Relaxed point defects in Al2SbGa4As5 (P3m1)

Each is one defect in a periodic cell, named by the atoms that it adds and removes. Nearby atoms may have rearranged, and its site needn't be the most stable one. Unless it was free, the lattice is the bulk crystal's, which may come from another functional.

One As vacancy (Al14As34Ga28Sb7, charge -3), relaxed in r2SCAN+rVV10:
83
Lattice="-8.077 -6.9949 0 2.0192 -10.4923 0 -2.0192 -3.4974 20.0018" pbc="T T T"
Al 0.006 -11.65 -0.001
Sb -6.07 -15.143 2.65
Sb -6.061 -8.147 2.645
Sb 0.017 -11.651 2.67
Sb -4.048 -11.636 2.666
Sb -2.027 -8.159 2.655
Sb -4.04 -4.661 2.656
Sb 0.001 -4.641 2.654
Ga -6.053 -12.819 3.715
Ga -2.011 -12.814 3.7
Ga -8.052 -9.316 3.747
Ga -4.045 -9.309 3.739
Ga 0.003 -9.323 3.723
Ga -6.058 -5.82 3.711
Ga -2.002 -5.828 3.707
As -2.018 -12.777 6.139
As -6.049 -5.776 6.147
As -1.994 -5.799 6.146
As -6.049 -12.793 6.156
As -8.043 -9.276 6.188
As -4.057 -9.278 6.182
As 0.012 -9.301 6.161
Ga -6.066 -15.111 7.012
Ga -8.068 -11.609 6.992
Ga -4.05 -11.614 6.995
Ga -0.007 -11.632 6.982
Ga -2.024 -8.13 6.978
Ga -4.023 -4.613 6.963
Ga -6.058 -8.062 7.082
As -6.013 -15.158 9.441
As -8.042 -11.595 9.441
As -4.037 -11.626 9.443
As 0.01 -11.626 9.426
As -2.027 -8.128 9.421
As -4.035 -4.645 9.381
As -6.043 -7.977 9.544
Ga -1.988 -12.836 10.225
Ga 0.018 -9.296 10.226
Ga -1.994 -5.782 10.215
Ga -6.049 -12.842 10.253
Ga -8.013 -9.256 10.273
Ga -4.061 -9.283 10.273
Ga -3.954 -16.113 10.788
As -2.111 -13.093 12.669
As -6.034 -13.031 12.704
As -0.01 -9.449 12.669
As -4.138 -9.267 12.726
As -7.914 -9.203 12.729
As -1.978 -5.833 12.665
Ga -4.422 -5.254 13.134
Ga -5.701 -15.681 13.25
Ga -0.057 -11.821 13.384
Ga -4.064 -11.7 13.387
Ga -7.982 -11.646 13.428
Ga -2.003 -8.209 13.38
Ga -6.002 -7.472 13.533
As -2.103 -15.219 15.793
As -6.058 -15.208 15.868
As -8.102 -11.676 15.918
As -4.067 -11.677 15.899
As -0.041 -11.696 15.897
As -2.027 -8.181 15.894
As -6.075 -8.147 15.991
Al -2.051 -12.903 16.643
Al -2.089 -5.835 16.639
Al -8.065 -16.337 16.669
Al -6.076 -12.888 16.663
Al -8.092 -9.338 16.69
Al -4.047 -9.341 16.69
Al -4.059 -16.318 16.787
As -2.031 -5.829 19.148
As -8.083 -16.325 19.171
As -6.066 -12.824 19.165
As -2.028 -12.838 19.153
As -8.09 -9.325 19.183
As -4.036 -9.333 19.186
As -4.041 -16.309 19.258
Al -8.102 -18.652 19.976
Al -6.083 -15.142 19.995
Al -8.095 -11.66 19.967
Al -4.048 -11.668 19.976
Al -6.067 -8.166 19.986
Al -2.026 -8.151 19.976

One As vacancy (Al14As34Ga28Sb7, charge +1), loosely relaxed in r2SCAN+rVV10:
83
Lattice="-8.077 -6.9949 0 2.0192 -10.4923 0 -2.0192 -3.4974 20.0018" pbc="T T T"
Al -4.049 -11.649 0.014
Al 0.002 -11.646 0.011
Al -4.038 -4.657 0.005
Sb -6.056 -15.169 2.648
Sb -6.051 -8.173 2.645
Sb -4.042 -11.667 2.677
Sb 0.008 -11.672 2.676
Sb -2.01 -8.174 2.659
Sb -4.032 -4.677 2.665
Sb 0.005 -4.675 2.659
Ga -6.053 -12.851 3.708
Ga -2.011 -12.841 3.705
Ga -8.055 -9.343 3.706
Ga -4.028 -9.332 3.705
Ga 0.018 -9.343 3.708
Ga -6.05 -5.846 3.693
Ga -2.007 -5.846 3.707
As -6.056 -5.829 6.141
As -6.057 -12.826 6.157
As -2.019 -12.826 6.152
As -8.063 -9.319 6.155
As -4.027 -9.315 6.153
As 0.005 -9.324 6.157
As -2.014 -5.82 6.157
Ga -0.011 -11.654 6.935
Ga -8.082 -11.644 6.948
Ga -4.048 -11.642 6.934
Ga -2.02 -8.144 6.949
Ga -4.063 -4.661 6.949
Ga -6.052 -15.158 6.958
Ga -6.058 -8.135 6.956
As -8.083 -11.657 9.408
As -0.01 -11.669 9.394
As -4.046 -11.647 9.394
As -6.059 -8.166 9.444
As -2.016 -8.159 9.408
As -4.032 -4.657 9.439
As -6.068 -15.148 9.457
Ga -4.02 -16.326 10.221
Ga -6.048 -12.805 10.207
Ga -2.026 -12.813 10.205
Ga -0.006 -9.358 10.203
Ga -8.081 -9.338 10.2
Ga -4.015 -9.335 10.212
Ga -1.997 -5.843 10.218
As -0.024 -9.416 12.649
As -8.044 -9.273 12.647
As -2.082 -12.852 12.653
As -6.04 -12.799 12.653
As -4.035 -9.278 12.658
As -2.027 -5.782 12.661
Ga -2.128 -15.223 13.443
Ga -6.115 -15.154 13.486
Ga -0.03 -11.733 13.495
Ga -8.05 -11.616 13.508
Ga -4.057 -11.634 13.503
Ga -6.043 -8.076 13.454
Ga -1.994 -8.129 13.474
As -6.039 -15.173 15.938
As -2.049 -15.175 15.916
As -8.072 -11.657 15.946
As -0.011 -11.684 15.939
As -4.042 -11.644 15.942
As -2 -8.161 15.926
As -6.053 -8.138 15.916
Al -8.07 -16.346 16.723
Al -6.044 -12.825 16.731
Al -2.031 -12.838 16.729
Al -8.067 -9.324 16.724
Al -4.02 -9.312 16.723
Al -2.02 -5.837 16.716
Al -4.027 -16.332 16.789
As -8.07 -16.312 19.187
As -4.037 -16.312 19.235
As -6.056 -12.825 19.193
As -2.018 -12.823 19.192
As -8.064 -9.313 19.187
As -4.037 -9.313 19.188
As -2.023 -5.818 19.183
Al -8.079 -18.644 19.983
Al -8.082 -11.647 19.979
Al -4.044 -11.648 19.99
Al -2.022 -8.148 19.989

One As vacancy (Al14As34Ga28Sb7, charge -1), relaxed in r2SCAN+rVV10:
83
Lattice="-8.077 -6.9949 0 2.0192 -10.4923 0 -2.0192 -3.4974 20.0018" pbc="T T T"
Al 0.016 -11.657 0.005
Al -4.037 -11.649 0.019
Sb -6.08 -15.148 2.643
Sb -6.062 -8.162 2.631
Sb -0.013 -11.666 2.68
Sb -4.055 -11.641 2.69
Sb -2.049 -8.158 2.658
Sb -4.054 -4.667 2.659
Sb -0.013 -4.66 2.661
Ga -6.068 -12.827 3.712
Ga -2.033 -12.84 3.727
Ga -8.062 -9.322 3.717
Ga -4.059 -9.312 3.749
Ga -0.018 -9.329 3.698
Ga -6.074 -5.838 3.689
Ga -2.03 -5.828 3.722
As -4.097 -16.29 6.136
As -0.058 -9.321 6.141
As -6.101 -12.783 6.154
As -2.062 -12.83 6.18
As -8.086 -9.283 6.173
As -4.095 -9.277 6.196
As -2.078 -5.784 6.178
Ga -6.134 -15.12 6.916
Ga -0.052 -11.651 6.971
Ga -4.08 -11.617 6.972
Ga -2.067 -8.116 6.964
Ga -0.059 -4.612 6.971
Ga -6.115 -8.068 7.058
Ga -4.148 -4.659 7.052
As -6.221 -15.077 9.352
As -0.08 -11.659 9.427
As -8.171 -11.58 9.426
As -4.102 -11.605 9.423
As -2.109 -8.103 9.413
As -4.23 -4.68 9.549
As -6.149 -7.996 9.551
Ga -6.138 -12.759 10.194
Ga -4.111 -9.267 10.237
Ga -0.107 -9.321 10.184
Ga -2.085 -12.83 10.276
Ga -8.105 -9.273 10.28
Ga -2.093 -5.786 10.255
Ga -4.364 -16.143 10.63
As -6.019 -12.861 12.636
As 0.06 -9.471 12.619
As -2.053 -13.111 12.718
As -3.917 -9.334 12.681
As -7.837 -9.166 12.724
As -1.933 -5.803 12.697
Ga -5.749 -15.381 12.951
Ga 0.024 -11.826 13.44
Ga -3.978 -11.723 13.44
Ga -1.86 -8.173 13.433
Ga -7.964 -11.568 13.478
Ga -5.665 -7.724 13.501
Ga -4.237 -5.209 13.498
As -5.93 -15.234 15.668
As -8.023 -11.683 15.936
As -4 -11.671 15.913
As 0.031 -11.708 15.915
As -1.945 -8.184 15.913
As -1.999 -15.209 15.955
As -5.99 -8.152 15.951
Al -7.955 -16.337 16.618
Al -5.991 -12.923 16.62
Al -1.991 -12.861 16.705
Al -8.016 -9.345 16.699
Al -3.975 -9.34 16.714
Al -1.978 -5.858 16.712
Al -4.011 -16.335 16.78
As -8.03 -16.313 19.131
As -6.035 -12.854 19.126
As -4.031 -16.314 19.24
As -1.997 -12.83 19.19
As -8.048 -9.329 19.178
As -4.008 -9.332 19.191
As -2 -5.836 19.189
Al -8.058 -18.638 19.966
Al -8.052 -11.669 19.955
Al -4.041 -11.67 19.975
Al -6.04 -8.162 19.991
Al -1.988 -8.168 19.98

One As vacancy (Al14As34Ga28Sb7, charge -2, atomic moments summing to 0.6 μB), relaxed in r2SCAN+rVV10:
83
Lattice="-8.077 -6.9949 0 2.0192 -10.4923 0 -2.0192 -3.4974 20.0018" pbc="T T T"
Al -4.042 -11.651 0.007
Al 0.02 -11.658 0
Sb -6.082 -15.15 2.649
Sb -6.07 -8.154 2.64
Sb -0.01 -11.659 2.67
Sb -4.058 -11.642 2.676
Sb -2.041 -8.158 2.654
Sb -4.056 -4.669 2.662
Sb -0.014 -4.656 2.656
Ga -6.068 -12.825 3.714
Ga -2.032 -12.831 3.713
Ga -8.07 -9.323 3.721
Ga -4.055 -9.312 3.731
Ga -0.016 -9.33 3.71
Ga -6.077 -5.831 3.707
Ga -2.024 -5.831 3.717
As -4.075 -16.285 6.145
As -6.091 -12.791 6.154
As -2.054 -12.81 6.159
As -8.09 -9.288 6.166
As -4.08 -9.285 6.175
As -0.037 -9.311 6.151
As -2.052 -5.794 6.162
Ga -6.114 -15.12 6.963
Ga -8.12 -11.61 6.979
Ga -4.077 -11.619 6.977
Ga -0.047 -11.641 6.975
Ga -6.102 -8.088 7.034
Ga -2.059 -8.122 6.971
Ga -4.099 -4.642 7.018
As -6.139 -15.125 9.394
As -0.056 -11.653 9.426
As -8.128 -11.592 9.432
As -4.081 -11.63 9.428
As -2.082 -8.119 9.418
As -6.111 -8.023 9.5
As -4.163 -4.685 9.475
Ga -2.054 -12.856 10.249
Ga -6.112 -12.802 10.216
Ga -4.1 -9.288 10.231
Ga -0.062 -9.318 10.21
Ga -2.066 -5.784 10.233
Ga -8.074 -9.268 10.265
Ga -4.206 -16.194 10.693
As 0.054 -9.445 12.649
As -2.093 -13.107 12.699
As -6.039 -12.918 12.663
As -3.986 -9.306 12.684
As -7.874 -9.143 12.718
As -1.962 -5.787 12.684
Ga -5.65 -15.488 13.101
Ga -0.022 -11.8 13.423
Ga -4.029 -11.708 13.425
Ga -7.964 -11.569 13.447
Ga -1.897 -8.168 13.398
Ga -4.319 -5.212 13.422
Ga -5.747 -7.629 13.472
As -5.986 -15.207 15.793
As -2.032 -15.207 15.917
As -8.044 -11.67 15.922
As -4.025 -11.669 15.915
As 0.01 -11.692 15.914
As -1.969 -8.177 15.898
As -6.015 -8.135 15.943
Al -7.994 -16.326 16.657
Al -6.024 -12.901 16.662
Al -2.006 -12.865 16.684
Al -8.034 -9.334 16.686
Al -3.997 -9.33 16.695
Al -2.005 -5.847 16.684
Al -4.033 -16.324 16.793
As -8.049 -16.323 19.159
As -6.038 -12.837 19.16
As -1.999 -12.834 19.176
As -8.054 -9.326 19.175
As -4.013 -9.331 19.183
As -2.001 -5.835 19.174
As -4.027 -16.319 19.254
Al -8.065 -18.648 19.974
Al -8.062 -11.662 19.967
Al -4.031 -11.666 19.977
Al -6.043 -8.169 19.995
Al -2 -8.163 19.981

One Sb vacancy (Al14As35Ga28Sb6, charge -3), loosely relaxed in r2SCAN+rVV10:
83
Lattice="-8.077 -6.9949 0 2.0192 -10.4923 0 -2.0192 -3.4974 20.0018" pbc="T T T"
Al -4.1 -11.719 0.098
Al -0.005 -11.639 0.089
Al -6.07 -8.174 0.086
Al -2.055 -8.213 0.136
Al -4.091 -4.678 0.071
Al -0.031 -4.693 0.072
Al -6.183 -15.241 0.207
Ga -6.613 -15.54 2.67
Sb 0.231 -11.161 2.708
Sb -5.895 -8.061 2.729
Sb -0.068 -4.667 2.719
Sb -4.139 -4.561 2.728
Sb -4.221 -11.874 2.752
Sb -1.641 -8.39 2.769
Ga -4.416 -16.1 3.593
Ga -1.847 -12.6 3.607
Ga -3.908 -9.421 3.63
Ga -8.017 -9.251 3.631
Ga -2.156 -5.972 3.593
Ga -6.328 -13.316 3.686
As 0.031 -9.295 5.936
As -4.061 -16.271 6.102
As -6.081 -12.854 6.135
As -1.974 -12.779 6.105
As -8.077 -9.3 6.117
As -4.011 -9.328 6.114
As -2.037 -5.845 6.098
Ga -4.054 -11.659 6.878
Ga -8.1 -11.645 6.876
Ga 0.005 -11.53 6.913
Ga -1.941 -8.194 6.905
Ga -6.049 -8.119 6.86
Ga -4.053 -4.644 6.878
Ga -6.131 -15.185 6.968
As -6.085 -15.166 9.442
As -8.104 -11.656 9.379
As -4.059 -11.665 9.382
As -0.015 -11.652 9.408
As -6.068 -8.161 9.366
As -2.029 -8.161 9.4
As -4.061 -4.659 9.383
Ga -4.045 -16.337 10.203
Ga -6.073 -12.832 10.196
Ga -2.025 -12.831 10.202
Ga -8.075 -9.333 10.191
Ga -4.042 -9.335 10.186
Ga -0.015 -9.338 10.236
Ga -2.03 -5.834 10.198
As -4.054 -16.338 12.682
As -6.08 -12.834 12.675
As -2.039 -12.835 12.679
As -8.091 -9.337 12.672
As -4.058 -9.336 12.67
As -0.02 -9.335 12.703
As -2.036 -5.844 12.678
Ga -6.082 -15.16 13.514
Ga -2.048 -15.168 13.502
Ga -8.109 -11.66 13.506
Ga -4.078 -11.659 13.498
Ga -0.027 -11.664 13.504
Ga -6.088 -8.169 13.516
Ga -2.055 -8.169 13.519
As -6.089 -15.189 15.981
As -2.043 -15.195 15.958
As -8.101 -11.683 15.973
As -4.081 -11.68 15.955
As -0.028 -11.691 15.958
As -6.091 -8.186 15.984
As -2.052 -8.19 15.984
Al -2.054 -12.859 16.746
Al -8.105 -16.367 16.813
Al -4.055 -16.346 16.812
Al -6.078 -12.862 16.81
Al -8.107 -9.357 16.816
Al -4.068 -9.363 16.817
Al -2.033 -5.857 16.806
As -2.084 -12.853 19.153
As -8.12 -16.403 19.262
As -4.048 -16.331 19.269
As -6.088 -12.876 19.264
As -4.079 -9.366 19.27
As -8.139 -9.338 19.261
As -2.032 -5.852 19.256

One Sb vacancy (Al14As35Ga28Sb6, charge +1), loosely relaxed in r2SCAN+rVV10:
83
Lattice="-8.077 -6.9949 0 2.0192 -10.4923 0 -2.0192 -3.4974 20.0018" pbc="T T T"
Al -3.998 -11.656 0.039
Al 0.049 -11.694 0.028
Al -4.04 -4.623 0.044
Al -6.063 -8.183 0.058
Al -2.019 -8.148 0.06
Al -0.021 -4.7 0.052
Sb -4.165 -11.693 2.697
Sb 0.159 -11.662 2.689
Sb -1.781 -8.299 2.709
Sb -6.079 -7.911 2.716
Sb 0.068 -4.917 2.711
Sb -4.263 -4.593 2.704
Ga -4.721 -15.88 3.684
Ga -5.962 -13.352 3.708
Ga -1.996 -12.678 3.709
Ga -7.921 -9.471 3.7
Ga -4.037 -9.248 3.728
Ga 0.532 -9.231 3.724
Ga -2.183 -5.879 3.668
As -4.123 -16.259 6.105
As -6.071 -12.87 6.14
As -2.018 -12.779 6.143
As -8.07 -9.344 6.133
As -2.071 -5.821 6.119
As -4.057 -9.307 6.157
As 0.049 -9.295 6.15
Ga -4.073 -11.655 6.93
Ga 0.007 -11.635 6.93
Ga -6.097 -8.112 6.915
Ga -2.023 -8.143 6.919
Ga -0.032 -4.679 6.914
Ga -4.097 -4.63 6.908
Ga -6.079 -15.135 7.102
As -8.083 -11.664 9.383
As -4.053 -11.663 9.395
As -0.005 -11.66 9.397
As -2.015 -8.163 9.387
As -6.069 -8.147 9.385
As -4.056 -4.66 9.38
As -6.066 -15.156 9.515
Ga -4.017 -16.332 10.234
Ga -6.058 -12.814 10.234
Ga -2.016 -12.831 10.202
Ga -8.069 -9.335 10.197
Ga -4.034 -9.33 10.179
Ga -0.007 -9.349 10.235
Ga -2.016 -5.833 10.184
As -4.028 -16.324 12.69
As -6.054 -12.811 12.689
As -2.019 -12.827 12.68
As -8.071 -9.327 12.677
As -4.035 -9.325 12.651
As -0.004 -9.326 12.7
As -2.012 -5.827 12.655
Ga -2.018 -15.158 13.481
Ga -6.06 -15.141 13.481
Ga -8.089 -11.654 13.484
Ga -0.01 -11.655 13.482
Ga -4.048 -11.639 13.486
Ga -6.058 -8.157 13.481
Ga -2.041 -8.146 13.478
As -2.01 -15.176 15.947
As -6.042 -15.15 15.949
As -6.047 -8.163 15.947
As -2.038 -8.167 15.946
As -8.079 -11.684 15.95
As -4.05 -11.653 15.954
As 0 -11.667 15.997
Al -8.068 -16.291 16.711
Al -4.027 -16.329 16.744
Al -2.046 -12.856 16.718
Al -8.037 -9.36 16.713
Al -6.048 -12.829 16.768
Al -4.037 -9.336 16.765
Al -2.008 -5.849 16.756
As -8.056 -16.262 19.194
As -4.007 -16.308 19.219
As -2.059 -12.869 19.201
As -8.007 -9.37 19.192
As -4.052 -9.33 19.242
As -1.986 -5.871 19.231
Al -8.065 -18.659 19.287
As -6.042 -12.823 19.253

One Sb vacancy (Al14As35Ga28Sb6, charge -1), loosely relaxed in r2SCAN+rVV10:
83
Lattice="-8.077 -6.9949 0 2.0192 -10.4923 0 -2.0192 -3.4974 20.0018" pbc="T T T"
Al -4.014 -11.694 0.048
Al 0.062 -11.68 0.04
Al -6.003 -8.17 0.042
Al -4.009 -4.685 0.026
Al -5.878 -15.262 0.11
Al -1.938 -8.2 0.053
Al 0.064 -4.727 0.053
Ga -5.322 -15.58 2.574
Sb -4.269 -11.636 2.711
Sb 0.043 -11.607 2.71
Sb -1.866 -8.224 2.721
Sb -6.146 -7.767 2.684
Sb -0.043 -4.802 2.727
Sb -4.466 -4.617 2.661
Ga -6.121 -13.289 3.718
Ga -2.108 -12.696 3.692
Ga -7.982 -9.344 3.7
Ga -4.122 -9.164 3.714
Ga 0.43 -9.137 3.739
Ga -2.31 -5.798 3.654
As -6.095 -5.803 5.935
As -2.038 -12.806 6.139
As -2.082 -5.801 6.116
As -6.081 -12.869 6.154
As -8.052 -9.315 6.153
As -4.068 -9.288 6.155
As 0.045 -9.294 6.168
Ga -8.108 -11.659 6.908
Ga -4.075 -11.641 6.904
Ga -0.011 -11.644 6.909
Ga -2.021 -8.134 6.907
Ga -6.079 -8.026 6.946
Ga -4.165 -4.686 6.923
Ga -5.982 -15.19 7.023
As -8.085 -11.669 9.392
As -4.051 -11.66 9.385
As -0.005 -11.666 9.392
As -6.06 -8.155 9.417
As -2.014 -8.162 9.389
As -4.05 -4.666 9.399
As -6.045 -15.169 9.47
Ga -4.012 -16.334 10.247
Ga -6.049 -12.834 10.217
Ga -2.018 -12.836 10.198
Ga -8.065 -9.342 10.204
Ga -4.023 -9.337 10.195
Ga 0.009 -9.345 10.216
Ga -2.016 -5.839 10.205
As -4.004 -16.333 12.705
As -6.025 -12.838 12.685
As -1.99 -12.838 12.672
As -8.045 -9.346 12.677
As -4.008 -9.347 12.67
As 0.022 -9.341 12.684
As -1.995 -5.846 12.676
Ga -6.043 -15.166 13.504
Ga -8.058 -11.678 13.49
Ga -4.015 -11.668 13.504
Ga 0.016 -11.666 13.49
Ga -6.029 -8.17 13.491
Ga -2.008 -8.171 13.502
Ga -4.014 -4.666 13.507
As -8.037 -11.708 15.949
As 0.043 -11.688 15.947
As -6.001 -8.18 15.948
As -6.026 -15.182 15.975
As -1.975 -15.179 15.976
As -3.993 -11.691 15.977
As -1.98 -8.196 15.974
Al -8.013 -9.37 16.691
Al -8.029 -16.369 16.787
Al -3.994 -16.345 16.777
Al -6.009 -12.854 16.79
Al -1.954 -12.851 16.791
Al -3.994 -9.362 16.787
Al -1.97 -5.868 16.787
As -7.966 -9.39 19.109
As -3.983 -16.334 19.245
As -8.013 -16.413 19.253
As -5.99 -12.858 19.262
As -1.907 -12.843 19.258
As -3.983 -9.362 19.257
As -1.951 -5.883 19.255

One Sb vacancy (Al14As35Ga28Sb6, charge -2, atomic moments summing to 0.6 μB), loosely relaxed in r2SCAN+rVV10:
83
Lattice="-8.077 -6.9949 0 2.0192 -10.4923 0 -2.0192 -3.4974 20.0018" pbc="T T T"
Al -0.036 -4.692 0.049
Al -4.098 -11.713 0.067
Al -0.015 -11.648 0.061
Al -6.077 -8.166 0.069
Al -2.038 -8.209 0.09
Al -4.1 -4.679 0.064
Al -6.206 -15.234 0.165
Ga -6.672 -15.52 2.631
Sb -4.174 -11.823 2.727
Sb 0.22 -11.23 2.694
Sb -1.588 -8.353 2.728
Sb -5.898 -8.049 2.722
Sb -0.053 -4.691 2.706
Sb -4.159 -4.579 2.73
Ga -1.854 -12.625 3.641
Ga -2.143 -5.943 3.643
Ga -4.447 -16.096 3.673
Ga -6.221 -13.25 3.695
Ga -3.87 -9.386 3.665
Ga -7.984 -9.269 3.664
As 0.024 -9.305 5.93
As -4.077 -16.281 6.137
As -6.078 -12.859 6.143
As -1.977 -12.785 6.12
As -8.077 -9.311 6.129
As -4.01 -9.328 6.129
As -2.043 -5.849 6.123
Ga -8.103 -11.653 6.892
Ga -4.052 -11.665 6.894
Ga 0.003 -11.534 6.923
Ga -1.939 -8.202 6.918
Ga -6.056 -8.136 6.89
Ga -4.06 -4.641 6.898
Ga -6.156 -15.189 6.985
As -6.089 -15.169 9.447
As -8.101 -11.664 9.383
As -4.06 -11.672 9.386
As -0.015 -11.656 9.407
As -6.067 -8.167 9.38
As -2.027 -8.169 9.403
As -4.061 -4.667 9.39
Ga -4.048 -16.341 10.208
Ga -6.073 -12.837 10.206
Ga -2.025 -12.837 10.204
Ga -8.078 -9.338 10.193
Ga -4.038 -9.341 10.191
Ga -0.015 -9.344 10.242
Ga -2.027 -5.842 10.2
As -4.055 -16.339 12.682
As -6.08 -12.834 12.679
As -2.04 -12.837 12.679
As -8.092 -9.34 12.67
As -4.057 -9.336 12.67
As -0.019 -9.337 12.705
As -2.033 -5.844 12.675
Ga -6.082 -15.16 13.512
Ga -2.047 -15.171 13.494
Ga -8.109 -11.659 13.505
Ga -4.078 -11.658 13.494
Ga -0.027 -11.666 13.498
Ga -6.09 -8.171 13.507
Ga -2.054 -8.167 13.512
As -6.091 -15.183 15.981
As -2.047 -15.195 15.951
As -8.103 -11.679 15.974
As -4.083 -11.675 15.952
As -0.03 -11.687 15.953
As -6.096 -8.186 15.979
As -2.055 -8.184 15.98
Al -2.056 -12.858 16.718
Al -8.109 -16.362 16.796
Al -4.058 -16.347 16.798
Al -6.079 -12.854 16.801
Al -8.113 -9.353 16.807
Al -4.071 -9.357 16.802
Al -2.036 -5.852 16.795
As -2.087 -12.865 19.131
As -8.124 -16.397 19.253
As -4.056 -16.338 19.26
As -6.089 -12.865 19.265
As -4.085 -9.36 19.264
As -8.15 -9.33 19.264
As -2.035 -5.851 19.254

One Ga vacancy (Al14As35Ga27Sb7, charge -3), loosely relaxed in r2SCAN+rVV10:
83
Lattice="-8.077 -6.9949 0 2.0192 -10.4923 0 -2.0192 -3.4974 20.0018" pbc="T T T"
Sb -2.017 -8.167 2.65
Sb -6.062 -15.167 2.65
Sb -4.044 -11.664 2.659
Sb 0.001 -11.668 2.65
Sb -6.059 -8.162 2.651
Sb -4.038 -4.671 2.652
Sb -0.005 -4.667 2.653
Ga -6.056 -12.839 3.709
Ga -2.012 -12.835 3.71
Ga -8.067 -9.338 3.714
Ga -4.031 -9.335 3.709
Ga 0.006 -9.344 3.712
Ga -6.049 -5.837 3.713
Ga -2.012 -5.842 3.712
As -6.056 -12.828 6.15
As -2.018 -12.823 6.152
As -8.073 -9.321 6.155
As -4.036 -9.322 6.15
As 0.005 -9.323 6.152
As -6.06 -5.819 6.153
As -2.012 -5.824 6.154
Ga -6.071 -15.147 7.011
Ga -4.052 -11.65 6.979
Ga -8.079 -11.648 6.985
Ga -0.013 -11.647 6.982
Ga -2.026 -8.152 6.98
Ga -6.064 -8.144 6.982
Ga -4.047 -4.656 6.984
As -6.064 -15.156 9.438
As -8.07 -11.669 9.428
As -4.046 -11.669 9.421
As -0.004 -11.65 9.423
As -6.068 -8.153 9.425
As -2.016 -8.169 9.423
As -4.051 -4.672 9.427
Ga -2.005 -12.833 10.248
Ga -8.073 -9.341 10.248
Ga -4.034 -9.336 10.231
Ga -2.013 -5.84 10.249
Ga -4.03 -16.33 10.338
Ga -6.044 -12.828 10.345
Ga 0.004 -9.339 10.345
As -2.022 -12.833 12.695
As -8.079 -9.301 12.695
As -4.043 -9.314 12.678
As -1.989 -5.841 12.696
As -7.869 -16.203 12.766
As -4.221 -16.184 12.758
As -6.056 -13.055 12.766
Ga -7.979 -11.665 13.416
Ga -4.148 -11.68 13.404
Ga -0.039 -11.549 13.419
Ga -1.942 -8.226 13.418
Ga -6.056 -8.038 13.413
Ga -4.099 -4.726 13.419
As -6.066 -15.158 15.752
As -2.042 -15.165 15.928
As -8.066 -11.667 15.926
As -4.066 -11.664 15.92
As -0.007 -11.643 15.926
As -2.012 -8.177 15.927
As -6.059 -8.14 15.923
Al -7.991 -16.279 16.695
Al -4.124 -16.275 16.694
Al -6.056 -12.927 16.689
Al -2.021 -12.823 16.672
Al -8.072 -9.332 16.673
Al -4.04 -9.332 16.688
Al -2.021 -5.835 16.671
As -8.076 -16.318 19.194
As -4.034 -16.318 19.194
As -6.055 -12.821 19.191
As -2.017 -12.823 19.175
As -8.075 -9.32 19.175
As -4.036 -9.323 19.185
As -2.013 -5.825 19.174
Al -8.084 -18.647 19.975
Al -6.062 -15.15 19.982
Al -2.022 -15.153 19.974
Al -8.078 -11.651 19.974
Al -4.044 -11.656 19.975
Al -6.062 -8.153 19.977
Al -2.022 -8.154 19.977

One Al vacancy (Al13As35Ga28Sb7, charge -3), relaxed in r2SCAN+rVV10:
83
Lattice="-8.077 -6.9949 0 2.0192 -10.4923 0 -2.0192 -3.4974 20.0018" pbc="T T T"
Sb -6.062 -15.163 2.297
Sb -4.087 -11.677 2.641
Sb 0 -11.627 2.642
Sb -1.989 -8.201 2.638
Sb -6.051 -8.119 2.639
Sb -4.073 -4.687 2.636
Sb 0.031 -4.684 2.636
Ga -6.057 -12.997 3.633
Ga -2.015 -12.828 3.629
Ga -8.06 -9.34 3.633
Ga 0.148 -9.26 3.637
Ga -6.189 -5.753 3.638
Ga -2.017 -5.846 3.626
Ga -4.035 -9.338 3.651
As -6.051 -12.838 6.111
As -2.015 -12.823 6.105
As -8.071 -9.326 6.108
As -4.031 -9.327 6.118
As 0.016 -9.32 6.112
As -6.063 -5.823 6.115
As -2.013 -5.828 6.105
Ga -8.075 -11.655 6.913
Ga -4.05 -11.657 6.917
Ga -0.009 -11.645 6.914
Ga -2.017 -8.153 6.916
Ga -6.065 -8.148 6.915
Ga -4.051 -4.659 6.911
Ga -6.065 -15.15 6.951
As -6.066 -15.16 9.42
As -8.082 -11.659 9.396
As -4.045 -11.663 9.398
As -0.006 -11.663 9.397
As -6.065 -8.161 9.398
As -2.023 -8.161 9.398
As -4.043 -4.662 9.394
Ga -4.027 -16.329 10.23
Ga -6.055 -12.832 10.231
Ga -2.013 -12.833 10.233
Ga -8.069 -9.337 10.233
Ga -4.032 -9.335 10.225
Ga 0 -9.341 10.235
Ga -2.013 -5.835 10.226
As -4.032 -16.321 12.689
As -6.057 -12.823 12.691
As -2.012 -12.819 12.696
As -8.08 -9.32 12.695
As -4.035 -9.326 12.685
As -0.004 -9.335 12.696
As -2.018 -5.824 12.686
Ga -6.071 -15.153 13.525
Ga -2.028 -15.144 13.534
Ga -4.048 -11.65 13.529
Ga -8.087 -11.647 13.528
Ga -6.064 -8.155 13.528
Ga -2.03 -8.149 13.53
Ga -0.012 -11.651 13.576
As -6.067 -15.161 15.97
As -2.023 -15.148 15.977
As -8.083 -11.654 15.972
As -4.038 -11.662 15.973
As -0.005 -11.661 16.009
As -6.067 -8.167 15.973
As -2.016 -8.165 15.974
Al -4.035 -16.327 16.796
Al -6.057 -12.829 16.792
Al -4.035 -9.33 16.798
Al -2.019 -5.833 16.801
Al -8.073 -16.316 16.882
Al -2.028 -12.833 16.888
Al -8.063 -9.337 16.88
As -4.059 -16.357 19.244
As -6.065 -12.818 19.238
As -3.988 -9.321 19.246
As -2.05 -5.783 19.249
As -8.078 -16.469 19.281
As -1.896 -12.74 19.286
As -8.197 -9.245 19.279
Al -6.154 -15.181 19.935
Al -2.088 -15.052 19.94
Al -3.98 -11.714 19.935
Al -8.074 -11.56 19.937
Al -6.108 -8.246 19.937
Al -1.914 -8.149 19.934
